Relaxed structures: GaAs0.5625Sb0.4375/In0.125Al0.125Ga0.75As on GaAs(001)

Each layer is strained to the substrate's lattice, and an alloy is one quasirandom cell.

A superlattice of the two layers (Al3As39Ga41In4Sb9), relaxed in r2SCAN:
96
Lattice="7.9917 0 0 0 7.9917 0 0 0 35.3592" pbc="T T T"
Ga 0.094 0.046 0.756
Ga 3.895 0.015 0.838
Ga 0.013 3.948 0.836
Ga 3.987 3.971 0.879
As 1.967 0.041 2.297
Sb 6.019 0.005 2.306
As 1.982 3.955 2.286
As 6.015 3.962 2.3
Ga 1.938 5.99 3.644
Ga 1.988 2.004 3.758
Ga 6.095 5.888 3.79
Ga 5.997 2.071 3.863
As 0.039 2.013 5.231
As 3.949 2.015 5.231
As 0.071 5.975 5.211
Sb 3.964 5.981 5.26
Ga 0.073 7.989 6.635
Ga 0.092 3.997 6.651
Ga 3.905 0.116 6.753
Ga 3.89 3.885 6.771
As 1.952 0.037 8.209
Sb 6.023 0.043 8.242
As 1.95 3.958 8.207
Sb 6.026 3.958 8.235
Ga 1.985 5.977 9.575
Ga 1.908 2.017 9.695
Ga 5.986 5.994 9.794
Ga 6.123 2.003 9.917
As 0.085 2.03 11.331
Sb 3.952 2.027 11.315
Sb 0.056 5.981 11.312
Sb 3.922 5.957 11.305
Ga 0.11 0.107 12.799
Ga 0.031 3.908 12.897
Ga 3.866 7.986 12.871
Ga 3.983 3.994 13.004
Sb 5.997 0.028 14.311
As 1.973 0.031 14.359
As 1.971 3.974 14.395
As 6.033 3.954 14.373
Ga 2.01 1.99 15.833
Ga 6.095 5.921 15.81
Ga 1.919 6.011 15.757
Ga 5.965 2.055 15.922
As 0.027 1.922 17.239
As 3.952 2.019 17.341
Sb 3.991 5.976 17.33
As 0.024 6.077 17.274
Al 0.022 0.029 18.761
Ga 3.98 0.098 18.844
In 0.042 3.98 18.796
Ga 3.942 3.902 18.886
As 6.02 0.116 20.184
As 1.98 0.018 20.282
As 5.919 3.886 20.277
As 2.061 3.983 20.416
In 5.981 6.019 21.722
Ga 1.994 1.97 21.788
Ga 5.999 1.98 21.763
Ga 2.016 6.024 21.764
As 4.001 1.977 23.195
As 7.987 1.991 23.208
As 0.081 5.998 23.252
As 3.917 6.007 23.271
Ga 3.986 0.014 24.643
Ga 0.012 3.986 24.647
Ga 3.983 3.976 24.635
Ga 0.01 0.007 24.654
As 5.978 7.984 26.047
As 2.013 0.01 26.063
As 2.002 3.986 26.079
As 5.988 3.999 26.062
Ga 2.012 1.987 27.479
Ga 5.974 1.983 27.473
Ga 2.016 6.006 27.484
Al 5.977 6.005 27.484
As 0.007 1.904 28.842
As 3.981 1.995 28.925
As 3.998 5.994 28.944
As 7.989 6.09 28.864
Al 0.024 0.015 30.368
Ga 3.977 0.01 30.372
In 0.007 3.983 30.367
Ga 3.983 3.984 30.361
As 5.997 0.087 31.75
As 5.891 3.913 31.847
As 2.002 7.986 31.846
As 2.094 4.002 31.893
Ga 2.034 2.002 33.279
Ga 5.959 1.975 33.299
Ga 2.021 5.987 33.307
In 5.977 6.024 33.327
As 0.013 2.016 34.671
As 3.984 1.989 34.762
As 0.106 5.976 34.811
As 3.894 5.99 34.854
